Relaxed structures from a DFT study of a free-standing (101) film of 5 cation layers cut from tetragonal (P42/nmc) Hf0.5Zr0.5O2; indexed on a 3.6 × 3.6 × 5.2 Å cell, Hf and Zr in alternate planes, 2×1 cell, bare

They can include metastable forms, forms that only their symmetry keeps from distorting, and reference structures, such as a clean host or a free molecule. Many lattices were held, and may come from another functional. Learned potentials proposed many of the starting structures, and made any amorphous part.

A film (20 Hf, 80 O and 20 Zr atoms), relaxed in r2SCAN+rVV10:
120
Lattice="14.3188 0 0 3.5797 6.2971 0 0 0 27.5" pbc="T T F"
O 3.579 0.23 6.991
O 7.15 0.239 6.993
O 10.746 0.24 6.998
O 14.336 0.232 7.005
O 5.372 3.719 7.194
O 8.952 3.72 7.192
O 12.526 3.732 7.183
O 16.11 3.737 7.18
Hf 3.578 4.64 7.826
Hf 7.162 4.649 7.828
Hf 14.32 4.649 7.818
Hf 10.74 4.655 7.819
Zr 1.782 1.396 7.905
Zr 5.368 1.412 7.903
Zr 8.953 1.417 7.908
Zr 12.529 1.41 7.911
O 3.572 2.317 8.485
O 7.162 2.315 8.494
O 10.744 2.317 8.498
O 14.319 2.329 8.48
O 5.386 5.821 8.737
O 8.943 5.827 8.727
O 12.525 5.832 8.725
O 16.116 5.828 8.732
O 3.588 4.438 9.888
O 7.169 4.431 9.897
O 10.738 4.442 9.883
O 14.315 4.448 9.883
O 1.781 1.666 10.133
O 5.366 1.669 10.128
O 8.953 1.666 10.138
O 12.537 1.668 10.137
Hf 3.573 2.549 10.719
Hf 7.158 2.544 10.724
Hf 10.745 2.56 10.726
Hf 14.321 2.568 10.725
Zr 5.368 5.661 10.796
Zr 8.944 5.659 10.784
Zr 12.53 5.673 10.784
Zr 16.11 5.672 10.792
O 14.322 0.25 11.385
O 3.578 0.265 11.361
O 7.151 0.259 11.364
O 10.742 0.261 11.375
O 5.372 3.755 11.62
O 8.968 3.757 11.62
O 12.527 3.775 11.61
O 16.104 3.775 11.61
O 3.555 2.362 12.805
O 7.176 2.354 12.813
O 10.772 2.357 12.817
O 14.32 2.363 12.801
O 5.379 5.911 13.106
O 8.933 5.907 13.096
O 12.525 5.928 13.099
O 16.111 5.919 13.116
Hf 3.578 0.499 13.677
Hf 7.146 0.481 13.665
Hf 10.736 0.491 13.68
Hf 14.322 0.496 13.679
Zr 5.363 3.605 13.704
Zr 8.941 3.601 13.706
Zr 12.517 3.601 13.704
Zr 16.116 3.615 13.709
O 3.592 4.49 14.288
O 7.154 4.463 14.318
O 10.723 4.506 14.274
O 14.307 4.503 14.274
O 5.342 1.717 14.539
O 1.775 1.726 14.562
O 8.99 1.724 14.57
O 12.581 1.732 14.583
O 7.15 0.345 15.73
O 3.574 0.295 15.75
O 10.804 0.327 15.766
O 14.351 0.287 15.77
O 12.504 3.897 15.996
O 16.104 3.899 15.994
O 5.353 3.801 16.052
O 8.959 3.848 16.05
Hf 14.299 4.727 16.539
Zr 1.723 1.464 16.644
Zr 5.338 1.549 16.644
Hf 3.574 4.697 16.644
Hf 7.142 4.711 16.615
Hf 10.728 4.778 16.587
Zr 12.531 1.526 16.679
Zr 8.95 1.593 16.665
O 14.296 2.512 17.209
O 3.482 2.4 17.252
O 7.145 2.426 17.259
O 10.769 2.442 17.291
O 5.412 5.879 17.502
O 16.232 5.945 17.539
O 8.988 5.97 17.491
O 12.53 5.997 17.47
O 10.791 4.591 18.631
O 14.328 4.645 18.597
O 3.677 4.458 18.701
O 7.281 4.532 18.655
O 1.643 1.692 18.87
O 8.96 1.849 18.923
O 5.3 1.878 18.858
O 12.577 1.772 18.953
Hf 3.389 2.529 19.41
Hf 14.277 2.843 19.435
Hf 7.061 2.647 19.477
Hf 10.732 2.722 19.473
Zr 12.556 5.826 19.547
Zr 5.371 5.648 19.629
Zr 8.981 5.705 19.58
Zr 16.164 5.776 19.607
O 10.761 0.427 20.214
O 3.57 0.451 20.164
O 7.151 0.483 20.163
O 14.334 0.195 20.34
O 16.077 3.763 20.328
O 12.62 3.909 20.369
O 5.675 3.859 20.509
O 9.182 3.906 20.459

A film (20 Hf, 80 O and 20 Zr atoms), relaxed in r2SCAN+rVV10:
120
Lattice="14.3188 0 0 3.5797 6.2971 0 0 0 27.4" pbc="T T F"
O 3.593 0.235 7.002
O 7.168 0.236 7.003
O 10.753 0.235 7.002
O 14.328 0.235 7.003
O 5.372 3.73 7.191
O 8.953 3.728 7.192
O 12.532 3.73 7.191
O 16.113 3.728 7.192
Hf 3.585 4.648 7.829
Hf 7.163 4.648 7.829
Hf 10.744 4.648 7.829
Hf 14.323 4.648 7.829
Zr 1.786 1.411 7.913
Zr 5.365 1.406 7.912
Zr 8.945 1.411 7.914
Zr 12.525 1.405 7.912
O 3.581 2.319 8.495
O 7.16 2.32 8.494
O 10.74 2.319 8.495
O 14.319 2.32 8.494
O 5.378 5.829 8.737
O 8.956 5.827 8.739
O 12.537 5.829 8.737
O 16.116 5.827 8.739
O 3.587 4.439 9.895
O 7.164 4.439 9.896
O 10.746 4.44 9.895
O 14.324 4.439 9.896
O 1.791 1.669 10.14
O 5.371 1.668 10.141
O 8.95 1.669 10.14
O 12.531 1.668 10.141
Hf 3.581 2.555 10.732
Hf 7.16 2.555 10.732
Hf 10.741 2.555 10.732
Hf 14.32 2.555 10.731
Zr 5.372 5.665 10.797
Zr 8.952 5.666 10.798
Zr 12.532 5.666 10.797
Zr 16.112 5.666 10.798
O 3.582 0.26 11.379
O 7.163 0.259 11.38
O 10.742 0.26 11.379
O 14.322 0.259 11.38
O 5.374 3.765 11.625
O 8.955 3.766 11.624
O 12.533 3.766 11.625
O 16.114 3.766 11.625
O 3.584 2.36 12.818
O 7.164 2.36 12.818
O 10.743 2.36 12.818
O 14.323 2.36 12.817
O 5.373 5.914 13.114
O 8.953 5.914 13.113
O 12.533 5.914 13.114
O 16.112 5.914 13.114
Hf 3.583 0.492 13.685
Hf 7.163 0.492 13.686
Hf 10.743 0.492 13.686
Hf 14.323 0.492 13.685
Zr 5.374 3.605 13.715
Zr 8.954 3.605 13.715
Zr 12.534 3.605 13.715
Zr 16.113 3.605 13.715
O 3.584 4.49 14.303
O 7.164 4.49 14.303
O 10.743 4.491 14.302
O 14.323 4.49 14.303
O 1.793 1.722 14.568
O 5.375 1.722 14.568
O 8.953 1.722 14.568
O 12.534 1.722 14.568
O 3.584 0.316 15.764
O 7.164 0.316 15.765
O 10.744 0.316 15.765
O 14.323 0.316 15.765
O 5.374 3.85 16.036
O 16.113 3.85 16.036
O 8.954 3.85 16.036
O 12.534 3.85 16.036
Hf 3.584 4.728 16.606
Hf 7.164 4.729 16.606
Hf 10.744 4.729 16.605
Hf 14.324 4.728 16.607
Zr 1.795 1.534 16.666
Zr 5.375 1.535 16.666
Zr 8.955 1.534 16.667
Zr 12.534 1.534 16.666
O 3.585 2.444 17.266
O 7.165 2.445 17.266
O 10.744 2.445 17.266
O 14.324 2.444 17.266
O 5.374 5.938 17.501
O 8.952 5.938 17.501
O 12.534 5.938 17.501
O 16.112 5.938 17.501
O 3.584 4.558 18.659
O 7.164 4.557 18.66
O 10.743 4.559 18.659
O 14.323 4.556 18.66
O 1.795 1.795 18.893
O 5.375 1.795 18.894
O 8.955 1.795 18.894
O 12.534 1.795 18.894
Hf 3.585 2.678 19.457
Hf 7.165 2.677 19.457
Hf 10.745 2.679 19.457
Hf 14.324 2.676 19.457
Zr 5.374 5.731 19.59
Zr 8.954 5.732 19.59
Zr 12.534 5.732 19.59
Zr 16.113 5.731 19.59
O 3.584 0.411 20.206
O 7.164 0.411 20.207
O 10.744 0.409 20.207
O 14.323 0.411 20.206
O 5.373 3.836 20.398
O 8.953 3.836 20.398
O 12.53 3.835 20.398
O 16.114 3.834 20.398
